Relaxed structures from a DFT study of interstitial B at the coincidence interface of C54 TiSi2(001) with Ti-terminated TiN(111)

They can include metastable forms and reference structures, such as a clean host or a free molecule. Learned potentials proposed many of the starting structures, and made any amorphous part.

A slab (BN57Si84Ti118, net moment 9.8 μB), relaxed in r2SCAN with the first 59 atoms held:
260
Lattice="11.873 4.1324 0 2.3153 12.3972 0 0 0 33.44" pbc="T T F"
N 5.993 2.881 12.629
N 10.833 10.036 12.637
N 9.554 12.662 12.638
N 11.152 15.067 12.637
N 1.489 0.721 12.671
N 3.136 3.07 12.661
N 10.489 5.062 12.72
N 7.623 5.269 12.656
N 4.684 5.479 12.679
N 1.853 5.725 12.714
N 12.097 7.457 12.729
N 9.222 7.666 12.7
N 6.315 7.886 12.724
N 3.45 8.088 12.681
N 7.937 10.29 12.687
N 5.061 10.464 12.736
N 2.166 10.709 12.698
N 12.441 12.46 12.67
N 6.671 12.865 12.661
Ti 6.109 4.567 13.722
Ti 10.93 11.698 13.731
Ti 4.564 2.109 13.843
Ti 7.717 6.919 13.849
Ti 9.324 9.356 13.83
Ti 5.141 12.143 13.834
Ti 1.655 2.391 13.873
Ti 8.968 4.285 13.901
Ti 3.227 4.673 13.916
Ti 4.81 7.104 13.888
Ti 1.941 7.447 13.91
Ti 12.232 9.164 13.885
Ti 3.497 9.743 13.884
Ti 8.077 11.992 13.892
Ti 2.341 12.381 13.874
Ti 12.467 14.15 13.855
Ti 9.672 14.332 13.866
Ti 10.572 6.721 13.986
Ti 6.492 9.552 13.988
Si 6.182 6.657 16.047
Si 10.833 9.557 16.049
Si 13.532 13.508 16.039
Si 8.488 13.602 16.032
Si 1.203 1.204 16.094
Si 3.486 2.709 16.054
Si 8.522 5.519 16.061
Si 8.543 10.79 16.062
Si 3.856 11.013 16.078
Si 10.798 15.091 16.07
Ti 6.071 3.892 16.218
Si 3.765 5.577 16.19
Si 1.316 6.602 16.196
Ti 10.915 12.4 16.217
Ti 1.279 3.96 16.28
Ti 10.782 3.991 16.3
Ti 3.899 8.213 16.301
Ti 8.494 8.15 16.286
Ti 6.212 12.269 16.264
Si 6.184 9.599 16.443
Si 10.831 6.714 16.457
Ti 4.488 2.155 6.504
Ti 1.608 2.373 6.51
Ti 8.991 4.333 6.507
Ti 6.106 4.551 6.503
Ti 3.222 4.767 6.507
Ti 10.603 6.722 6.513
Ti 7.722 6.941 6.51
Ti 4.84 7.161 6.512
Ti 1.958 7.377 6.51
Ti 12.215 9.114 6.511
Ti 9.335 9.328 6.511
Ti 6.455 9.549 6.514
Ti 3.575 9.77 6.515
Ti 10.95 11.723 6.502
Ti 8.069 11.939 6.505
Ti 5.189 12.158 6.512
Ti 2.312 12.38 6.511
Ti 12.569 14.12 6.505
Ti 9.687 14.336 6.499
N 2.988 1.429 7.669
N 7.487 3.607 7.662
N 4.602 3.824 7.663
N 1.723 4.041 7.671
N 11.983 5.781 7.675
N 9.105 5.998 7.674
N 6.219 6.217 7.67
N 3.337 6.436 7.67
N 10.717 8.386 7.674
N 7.835 8.604 7.674
N 4.955 8.823 7.676
N 2.077 9.044 7.673
N 12.332 10.782 7.669
N 9.449 10.995 7.667
N 6.569 11.213 7.671
N 3.691 11.435 7.677
N 11.066 13.393 7.661
N 8.183 13.608 7.662
N 12.685 15.787 7.67
Ti 1.488 0.704 8.904
Ti 5.984 2.88 8.884
Ti 3.102 3.097 8.897
Ti 10.485 5.057 8.91
Ti 7.602 5.276 8.893
Ti 4.717 5.49 8.892
Ti 1.841 5.707 8.904
Ti 12.099 7.447 8.909
Ti 9.216 7.665 8.908
Ti 6.334 7.882 8.91
Ti 3.455 8.1 8.91
Ti 10.832 10.054 8.895
Ti 7.947 10.27 8.903
Ti 5.069 10.488 8.909
Ti 2.19 10.711 8.903
Ti 12.447 12.45 8.89
Ti 9.565 12.664 8.885
Ti 6.682 12.879 8.895
Ti 11.183 15.062 8.893
N 4.486 2.15 10.164
N 1.604 2.374 10.187
N 8.989 4.336 10.173
N 6.1 4.553 10.16
N 3.214 4.766 10.177
N 10.604 6.72 10.19
N 7.723 6.94 10.186
N 4.831 7.161 10.185
N 1.955 7.378 10.178
N 12.216 9.111 10.184
N 9.331 9.321 10.183
N 6.448 9.542 10.194
N 3.571 9.765 10.191
N 10.947 11.72 10.165
N 8.058 11.936 10.171
N 5.184 12.152 10.183
N 12.565 14.125 10.172
N 9.678 14.332 10.156
N 14.18 16.515 10.19
Ti 7.493 3.609 11.426
Ti 4.593 3.826 11.432
Ti 6.208 6.224 11.443
Ti 12.336 10.777 11.444
Ti 9.438 10.984 11.431
Ti 11.062 13.397 11.429
Ti 8.186 13.605 11.437
Ti 2.983 1.427 11.451
Ti 1.724 4.044 11.482
Ti 11.985 5.788 11.489
Ti 9.107 5.996 11.475
Ti 3.337 6.426 11.472
Ti 10.722 8.378 11.472
Ti 7.82 8.6 11.484
Ti 4.952 8.829 11.498
Ti 2.056 9.044 11.457
Ti 6.563 11.204 11.478
Ti 3.681 11.435 11.461
Ti 12.684 15.79 11.473
Ti 4.931 1.939 18.244
Ti 12.07 14.344 18.232
Si 2.588 3.349 18.337
Si 7.368 3.344 18.297
Si 4.872 4.682 18.313
Ti 7.311 6.074 18.326
Si 2.541 8.792 18.333
Ti 9.692 10.209 18.316
Si 2.578 11.588 18.318
Si 12.117 11.604 18.301
Si 4.857 12.961 18.305
Si 9.62 12.952 18.292
Si 9.639 4.724 18.384
Ti 2.556 6.07 18.384
Ti 12.091 6.053 18.419
Si 4.992 7.453 18.408
Si 9.684 7.469 18.43
Si 7.311 8.811 18.428
Si 12.008 8.811 18.384
Ti 4.902 10.228 18.41
Si 7.356 11.561 18.37
Si 11.998 12.967 20.424
Si 12.059 15.72 20.447
Si 0.172 0.518 20.502
Ti 2.582 1.94 20.479
Si 5.001 3.319 20.455
Si 2.539 4.675 20.489
Si 7.264 4.662 20.485
Ti 4.944 6.044 20.503
Ti 9.68 6.066 20.53
Si 7.339 7.444 20.528
Si 2.595 7.468 20.48
Si 12.084 7.474 20.498
Si 4.915 8.804 20.508
Si 9.651 8.836 20.511
Ti 2.55 10.204 20.465
Ti 7.307 10.216 20.532
Ti 12.059 10.228 20.468
Si 4.963 11.633 20.505
Si 9.711 11.627 20.46
Si 7.242 12.96 20.466
Ti 9.646 14.346 20.453
Si 1.363 2.622 22.59
Si 6.108 2.631 22.643
Ti 3.758 3.998 22.61
Ti 8.531 4.01 22.605
Si 1.401 5.403 22.582
Si 10.931 5.385 22.605
Si 3.715 6.749 22.589
Ti 6.108 8.131 22.647
Ti 10.874 8.134 22.621
Si 3.764 9.543 22.585
Si 8.517 9.499 22.648
Si 6.07 10.914 22.64
Si 10.82 10.869 22.57
Ti 3.722 12.278 22.624
Ti 8.485 12.281 22.614
Ti 13.225 12.28 22.576
Si 6.15 13.681 22.631
Si 10.879 13.674 22.562
Si 13.187 15.012 22.581
Si 6.175 5.375 22.668
Si 8.449 6.734 22.662
Si 1.415 1.289 24.732
Ti 1.371 4.016 24.708
Ti 10.911 3.995 24.73
Si 3.736 5.426 24.728
Si 10.862 6.726 24.738
Si 1.302 6.758 24.71
Ti 3.733 8.15 24.697
Si 10.889 9.531 24.741
Si 3.727 10.879 24.739
Si 8.48 10.859 24.747
Ti 10.867 12.267 24.68
Si 13.297 13.656 24.71
Si 10.851 14.987 24.724
Si 3.721 2.656 24.799
Si 8.545 5.359 24.796
Si 6.028 6.755 24.82
Ti 8.471 8.116 24.84
Si 6.131 9.561 24.759
Ti 6.133 12.302 24.829
Si 8.569 13.655 24.795
Ti 6.134 4.003 24.894
Si 12.021 8.777 26.845
Si 2.626 11.594 26.83
Ti 12.173 14.322 26.848
Ti 5.023 2.018 26.884
Si 2.508 3.364 26.917
Si 9.717 4.683 26.903
Ti 7.256 5.983 26.896
Ti 2.417 6.105 26.858
Ti 12.073 6.059 26.89
Si 9.837 7.346 26.87
Si 2.601 8.776 26.878
Si 7.085 8.864 26.896
Ti 9.689 10.135 26.888
Ti 4.927 10.279 26.897
Si 7.52 11.537 26.887
Si 11.986 11.663 26.874
Si 9.8 12.877 26.934
Si 4.776 13.083 26.86
Si 7.714 3.13 27.01
Si 4.554 4.878 27.005
Si 4.786 7.54 26.954
B 6.131 4.002 27.419

A slab (BN57Si84Ti118, net moment 9.8 μB), relaxed in r2SCAN with the first 59 atoms held:
260
Lattice="11.873 4.1324 0 2.3153 12.3972 0 0 0 33.44" pbc="T T F"
N 5.993 2.881 12.629
N 10.833 10.036 12.637
N 9.554 12.662 12.638
N 11.152 15.067 12.637
N 1.489 0.721 12.671
N 3.136 3.07 12.661
N 10.489 5.062 12.72
N 7.623 5.269 12.656
N 4.684 5.479 12.679
N 1.853 5.725 12.714
N 12.097 7.457 12.729
N 9.222 7.666 12.7
N 6.315 7.886 12.724
N 3.45 8.088 12.681
N 7.937 10.29 12.687
N 5.061 10.464 12.736
N 2.166 10.709 12.698
N 12.441 12.46 12.67
N 6.671 12.865 12.661
Ti 6.109 4.567 13.722
Ti 10.93 11.698 13.731
Ti 4.564 2.109 13.843
Ti 7.717 6.919 13.849
Ti 9.324 9.356 13.83
Ti 5.141 12.143 13.834
Ti 1.655 2.391 13.873
Ti 8.968 4.285 13.901
Ti 3.227 4.673 13.916
Ti 4.81 7.104 13.888
Ti 1.941 7.447 13.91
Ti 12.232 9.164 13.885
Ti 3.497 9.743 13.884
Ti 8.077 11.992 13.892
Ti 2.341 12.381 13.874
Ti 12.467 14.15 13.855
Ti 9.672 14.332 13.866
Ti 10.572 6.721 13.986
Ti 6.492 9.552 13.988
Si 6.182 6.657 16.047
Si 10.833 9.557 16.049
Si 13.532 13.508 16.039
Si 8.488 13.602 16.032
Si 1.203 1.204 16.094
Si 3.486 2.709 16.054
Si 8.522 5.519 16.061
Si 8.543 10.79 16.062
Si 3.856 11.013 16.078
Si 10.798 15.091 16.07
Ti 6.071 3.892 16.218
Si 3.765 5.577 16.19
Si 1.316 6.602 16.196
Ti 10.915 12.4 16.217
Ti 1.279 3.96 16.28
Ti 10.782 3.991 16.3
Ti 3.899 8.213 16.301
Ti 8.494 8.15 16.286
Ti 6.212 12.269 16.264
Si 6.184 9.599 16.443
Si 10.831 6.714 16.457
Ti 4.488 2.155 6.504
Ti 1.608 2.373 6.51
Ti 8.991 4.333 6.507
Ti 6.106 4.551 6.503
Ti 3.222 4.767 6.507
Ti 10.603 6.722 6.513
Ti 7.722 6.941 6.51
Ti 4.84 7.161 6.512
Ti 1.958 7.377 6.51
Ti 12.215 9.114 6.511
Ti 9.335 9.328 6.511
Ti 6.455 9.548 6.514
Ti 3.575 9.77 6.515
Ti 10.95 11.723 6.502
Ti 8.069 11.939 6.505
Ti 5.189 12.158 6.512
Ti 2.312 12.379 6.511
Ti 12.569 14.119 6.505
Ti 9.687 14.336 6.499
N 2.988 1.429 7.669
N 7.487 3.607 7.662
N 4.602 3.824 7.663
N 1.723 4.041 7.671
N 11.983 5.781 7.675
N 9.105 5.998 7.674
N 6.219 6.217 7.67
N 3.337 6.436 7.67
N 10.717 8.386 7.674
N 7.835 8.604 7.674
N 4.955 8.823 7.676
N 2.077 9.044 7.672
N 12.332 10.782 7.669
N 9.449 10.995 7.667
N 6.569 11.213 7.671
N 3.691 11.435 7.677
N 11.066 13.393 7.661
N 8.183 13.608 7.662
N 12.685 15.787 7.67
Ti 1.488 0.704 8.904
Ti 5.985 2.88 8.884
Ti 3.102 3.097 8.897
Ti 10.485 5.057 8.91
Ti 7.602 5.276 8.893
Ti 4.717 5.49 8.892
Ti 1.841 5.707 8.904
Ti 12.099 7.447 8.909
Ti 9.216 7.665 8.908
Ti 6.334 7.882 8.91
Ti 3.455 8.1 8.91
Ti 10.832 10.054 8.895
Ti 7.947 10.27 8.903
Ti 5.069 10.488 8.909
Ti 2.19 10.711 8.903
Ti 12.447 12.45 8.89
Ti 9.565 12.664 8.885
Ti 6.682 12.879 8.895
Ti 11.183 15.062 8.893
N 4.486 2.15 10.164
N 1.604 2.374 10.187
N 8.989 4.336 10.173
N 6.1 4.553 10.16
N 3.214 4.766 10.177
N 10.604 6.72 10.19
N 7.723 6.94 10.186
N 4.831 7.16 10.185
N 1.955 7.378 10.178
N 12.216 9.111 10.184
N 9.331 9.321 10.183
N 6.448 9.542 10.194
N 3.571 9.765 10.191
N 10.947 11.72 10.165
N 8.058 11.936 10.171
N 5.184 12.152 10.183
N 12.565 14.125 10.172
N 9.678 14.332 10.156
N 14.18 16.515 10.19
Ti 7.493 3.609 11.425
Ti 4.593 3.826 11.432
Ti 6.208 6.224 11.443
Ti 12.336 10.777 11.444
Ti 9.438 10.984 11.431
Ti 11.062 13.397 11.428
Ti 8.186 13.605 11.437
Ti 2.983 1.427 11.451
Ti 1.724 4.044 11.482
Ti 11.985 5.787 11.489
Ti 9.107 5.997 11.475
Ti 3.337 6.426 11.472
Ti 10.722 8.378 11.473
Ti 7.82 8.6 11.484
Ti 4.952 8.828 11.498
Ti 2.057 9.044 11.457
Ti 6.563 11.204 11.478
Ti 3.681 11.436 11.461
Ti 12.684 15.79 11.474
Ti 4.93 1.937 18.229
Ti 12.069 14.343 18.239
Si 7.369 3.341 18.296
Si 2.59 3.351 18.333
Si 4.874 4.687 18.303
Ti 7.312 6.073 18.323
Si 2.538 8.8 18.335
Ti 9.693 10.209 18.314
Si 2.579 11.59 18.327
Si 12.121 11.605 18.312
Si 9.619 12.948 18.294
Si 4.856 12.961 18.305
Si 9.639 4.722 18.389
Ti 2.558 6.075 18.381
Ti 12.09 6.054 18.426
Si 4.993 7.459 18.403
Si 9.686 7.469 18.432
Si 7.314 8.811 18.426
Si 12.008 8.816 18.392
Ti 4.904 10.23 18.41
Si 7.359 11.555 18.359
Si 4.999 3.314 20.422
Si 7.253 12.956 20.432
Si 12 12.967 20.445
Si 0.165 0.52 20.519
Ti 2.572 1.945 20.474
Si 2.53 4.684 20.479
Si 7.272 4.66 20.476
Ti 4.94 6.046 20.485
Ti 9.687 6.066 20.536
Si 7.335 7.446 20.52
Si 2.577 7.476 20.479
Si 12.089 7.477 20.509
Si 4.91 8.806 20.509
Si 9.652 8.84 20.509
Ti 2.545 10.207 20.482
Ti 7.305 10.217 20.522
Ti 12.055 10.229 20.494
Si 4.953 11.632 20.509
Si 9.724 11.623 20.461
Ti 9.659 14.34 20.456
Si 12.068 15.719 20.46
Si 1.348 2.623 22.618
Si 6.112 2.642 22.596
Ti 3.769 3.997 22.563
Ti 8.522 4.013 22.602
Si 1.405 5.37 22.611
Si 6.18 5.401 22.636
Si 10.934 5.383 22.643
Si 3.701 6.76 22.562
Si 8.459 6.757 22.647
Ti 6.101 8.127 22.649
Ti 10.873 8.135 22.619
Si 3.757 9.53 22.599
Si 8.526 9.518 22.629
Si 6.065 10.898 22.628
Si 10.823 10.893 22.618
Ti 3.729 12.287 22.642
Ti 8.47 12.281 22.589
Ti 13.234 12.277 22.601
Si 6.147 13.644 22.569
Si 10.884 13.665 22.605
Si 13.176 15.017 22.618
Si 3.713 2.571 24.678
Si 3.796 5.438 24.673
Si 1.372 6.721 24.716
Ti 3.728 8.13 24.722
Si 10.926 9.513 24.731
Si 3.716 10.859 24.734
Si 8.477 10.885 24.721
Si 8.484 13.681 24.707
Si 13.288 13.65 24.747
Si 10.797 15.036 24.73
Si 1.419 1.3 24.773
Ti 1.435 3.999 24.81
Ti 6.078 4.013 24.826
Ti 10.869 3.996 24.826
Si 8.476 5.405 24.753
Si 6.03 6.732 24.824
Si 10.867 6.748 24.751
Ti 8.5 8.151 24.811
Si 6.142 9.55 24.764
Ti 6.103 12.293 24.791
Ti 10.875 12.278 24.811
B 3.757 3.987 26.289
Ti 4.916 1.942 26.844
Ti 2.613 6.033 26.847
Ti 9.72 10.215 26.823
Si 2.714 11.537 26.845
Si 9.455 12.986 26.848
Ti 12.046 14.326 26.819
Si 7.42 3.172 26.915
Si 9.482 4.765 26.884
Ti 12.027 6.022 26.904
Ti 7.289 6.132 26.91
Si 9.85 7.43 26.869
Si 2.587 8.845 26.925
Si 7.126 8.828 26.897
Si 11.998 8.933 26.895
Ti 4.944 10.267 26.898
Si 7.421 11.438 26.861
Si 12.28 11.559 26.86
Si 4.796 13.061 26.895
Si 4.778 7.634 27.035
Si 2.069 3.506 27.437
Si 5.456 4.421 27.462

A slab (N57Si84Ti118, net moment 9 μB), relaxed in r2SCAN with the first 59 atoms held:
259
Lattice="11.873 4.1324 0 2.3153 12.3972 0 0 0 33.44" pbc="T T F"
N 5.993 2.881 12.629
N 10.833 10.036 12.637
N 9.554 12.662 12.638
N 11.152 15.067 12.637
N 1.489 0.721 12.671
N 3.136 3.07 12.661
N 10.489 5.062 12.72
N 7.623 5.269 12.656
N 4.684 5.479 12.679
N 1.853 5.725 12.714
N 12.097 7.457 12.729
N 9.222 7.666 12.7
N 6.315 7.886 12.724
N 3.45 8.088 12.681
N 7.937 10.29 12.687
N 5.061 10.464 12.736
N 2.166 10.709 12.698
N 12.441 12.46 12.67
N 6.671 12.865 12.661
Ti 6.109 4.567 13.722
Ti 10.93 11.698 13.731
Ti 4.564 2.109 13.843
Ti 7.717 6.919 13.849
Ti 9.324 9.356 13.83
Ti 5.141 12.143 13.834
Ti 1.655 2.391 13.873
Ti 8.968 4.285 13.901
Ti 3.227 4.673 13.916
Ti 4.81 7.104 13.888
Ti 1.941 7.447 13.91
Ti 12.232 9.164 13.885
Ti 3.497 9.743 13.884
Ti 8.077 11.992 13.892
Ti 2.341 12.381 13.874
Ti 12.467 14.15 13.855
Ti 9.672 14.332 13.866
Ti 10.572 6.721 13.986
Ti 6.492 9.552 13.988
Si 6.182 6.657 16.047
Si 10.833 9.557 16.049
Si 13.532 13.508 16.039
Si 8.488 13.602 16.032
Si 1.203 1.204 16.094
Si 3.486 2.709 16.054
Si 8.522 5.519 16.061
Si 8.543 10.79 16.062
Si 3.856 11.013 16.078
Si 10.798 15.091 16.07
Ti 6.071 3.892 16.218
Si 3.765 5.577 16.19
Si 1.316 6.602 16.196
Ti 10.915 12.4 16.217
Ti 1.279 3.96 16.28
Ti 10.782 3.991 16.3
Ti 3.899 8.213 16.301
Ti 8.494 8.15 16.286
Ti 6.212 12.269 16.264
Si 6.184 9.599 16.443
Si 10.831 6.714 16.457
Ti 4.488 2.155 6.504
Ti 1.608 2.373 6.511
Ti 8.991 4.333 6.507
Ti 6.106 4.551 6.503
Ti 3.222 4.767 6.507
Ti 10.603 6.722 6.513
Ti 7.722 6.941 6.51
Ti 4.84 7.161 6.512
Ti 1.958 7.377 6.51
Ti 12.215 9.114 6.511
Ti 9.335 9.328 6.511
Ti 6.455 9.548 6.514
Ti 3.575 9.77 6.515
Ti 10.95 11.723 6.502
Ti 8.069 11.939 6.505
Ti 5.189 12.158 6.512
Ti 2.312 12.38 6.511
Ti 12.569 14.12 6.505
Ti 9.687 14.336 6.499
N 2.988 1.429 7.669
N 7.487 3.607 7.662
N 4.602 3.824 7.663
N 1.723 4.041 7.671
N 11.983 5.781 7.675
N 9.105 5.998 7.674
N 6.219 6.217 7.67
N 3.337 6.436 7.67
N 10.717 8.386 7.674
N 7.835 8.604 7.674
N 4.955 8.823 7.676
N 2.077 9.044 7.673
N 12.332 10.782 7.669
N 9.449 10.995 7.667
N 6.569 11.213 7.671
N 3.691 11.435 7.677
N 11.066 13.393 7.661
N 8.183 13.608 7.662
N 12.685 15.787 7.67
Ti 1.488 0.704 8.904
Ti 5.984 2.88 8.884
Ti 3.102 3.097 8.897
Ti 10.485 5.057 8.91
Ti 7.602 5.276 8.893
Ti 4.717 5.49 8.892
Ti 1.841 5.707 8.904
Ti 12.099 7.447 8.909
Ti 9.216 7.665 8.908
Ti 6.334 7.882 8.91
Ti 3.455 8.1 8.91
Ti 10.832 10.054 8.895
Ti 7.947 10.27 8.903
Ti 5.069 10.488 8.909
Ti 2.19 10.711 8.903
Ti 12.447 12.45 8.89
Ti 9.564 12.664 8.885
Ti 6.682 12.879 8.895
Ti 11.183 15.062 8.893
N 4.486 2.151 10.164
N 1.604 2.374 10.188
N 8.989 4.336 10.173
N 6.1 4.553 10.16
N 3.214 4.766 10.177
N 10.604 6.72 10.19
N 7.723 6.94 10.186
N 4.831 7.16 10.185
N 1.955 7.378 10.178
N 12.216 9.111 10.184
N 9.33 9.321 10.183
N 6.448 9.542 10.194
N 3.571 9.765 10.191
N 10.947 11.72 10.165
N 8.058 11.936 10.171
N 5.184 12.152 10.183
N 12.565 14.125 10.173
N 9.678 14.332 10.156
N 14.18 16.515 10.19
Ti 7.493 3.609 11.426
Ti 4.593 3.827 11.432
Ti 6.208 6.224 11.443
Ti 12.336 10.777 11.444
Ti 9.438 10.984 11.431
Ti 11.062 13.397 11.428
Ti 8.186 13.605 11.437
Ti 2.983 1.427 11.451
Ti 1.724 4.044 11.482
Ti 11.985 5.788 11.489
Ti 9.107 5.997 11.475
Ti 3.337 6.426 11.472
Ti 10.722 8.378 11.472
Ti 7.82 8.6 11.484
Ti 4.952 8.828 11.498
Ti 2.057 9.044 11.457
Ti 6.563 11.204 11.478
Ti 3.681 11.436 11.461
Ti 12.684 15.79 11.474
Ti 4.927 1.938 18.236
Ti 12.067 14.342 18.239
Si 7.365 3.339 18.291
Si 2.588 3.352 18.337
Si 4.875 4.687 18.306
Ti 7.312 6.075 18.317
Si 2.54 8.798 18.342
Ti 9.695 10.21 18.314
Si 2.578 11.586 18.33
Si 12.122 11.605 18.309
Si 9.618 12.947 18.291
Si 4.853 12.959 18.305
Si 9.639 4.721 18.381
Ti 2.561 6.076 18.389
Ti 12.088 6.053 18.425
Si 4.997 7.462 18.402
Si 9.685 7.473 18.427
Si 7.317 8.817 18.421
Si 12.012 8.817 18.393
Ti 4.903 10.23 18.411
Si 7.358 11.56 18.363
Si 4.989 3.318 20.431
Si 7.238 12.957 20.449
Si 12.001 12.966 20.448
Ti 9.658 14.336 20.445
Si 0.164 0.517 20.516
Ti 2.577 1.938 20.477
Si 2.535 4.678 20.491
Si 7.276 4.661 20.455
Ti 4.93 6.055 20.49
Ti 9.692 6.064 20.522
Si 7.333 7.448 20.501
Si 2.591 7.47 20.5
Si 12.088 7.478 20.506
Si 4.902 8.81 20.511
Si 9.658 8.841 20.507
Ti 2.55 10.203 20.492
Ti 7.302 10.221 20.52
Ti 12.057 10.236 20.49
Si 4.959 11.63 20.515
Si 9.725 11.624 20.465
Si 12.065 15.716 20.455
Si 1.357 2.614 22.595
Si 6.106 2.606 22.558
Ti 3.768 4 22.601
Ti 8.511 4.001 22.595
Si 1.41 5.4 22.587
Si 6.17 5.391 22.579
Si 10.927 5.39 22.64
Si 3.72 6.763 22.628
Si 8.474 6.761 22.61
Ti 6.13 8.147 22.626
Ti 10.876 8.146 22.628
Si 3.771 9.524 22.628
Si 8.53 9.54 22.609
Si 6.059 10.89 22.646
Si 10.826 10.9 22.631
Ti 3.713 12.267 22.636
Ti 8.471 12.275 22.596
Ti 13.229 12.285 22.606
Si 6.121 13.649 22.625
Si 10.881 13.661 22.607
Si 13.174 15.023 22.606
Si 1.365 1.294 24.738
Ti 1.382 4.012 24.714
Ti 6.118 3.993 24.7
Si 8.522 5.417 24.727
Si 1.396 6.734 24.721
Si 6.122 6.718 24.73
Ti 8.518 8.154 24.735
Si 8.504 10.879 24.732
Si 8.446 13.68 24.714
Si 13.239 13.667 24.736
Si 10.763 15.036 24.743
Si 3.691 2.632 24.75
Ti 10.879 3.995 24.802
Si 3.816 5.388 24.751
Si 10.821 6.753 24.773
Ti 3.758 8.147 24.812
Si 6.183 9.512 24.774
Si 10.944 9.523 24.768
Si 3.709 10.877 24.758
Ti 6.085 12.27 24.837
Ti 10.863 12.285 24.826
Si 9.528 4.7 26.844
Si 5.119 7.424 26.848
Ti 11.967 14.336 26.831
Ti 4.869 1.924 26.858
Si 2.511 3.394 26.92
Si 7.264 3.361 26.909
Si 4.982 4.623 26.893
Ti 2.647 6.091 26.873
Ti 7.327 6.073 26.907
Ti 11.998 6.065 26.898
Si 9.68 7.526 26.908
Si 7.349 8.795 26.93
Si 12.137 8.761 26.929
Si 2.369 8.907 26.887
Ti 4.963 10.202 26.853
Ti 9.764 10.234 26.868
Si 2.681 11.515 26.901
Si 7.486 11.468 26.874
Si 12.248 11.456 26.864
Si 4.7 13.083 26.87
Si 9.457 13.091 26.859
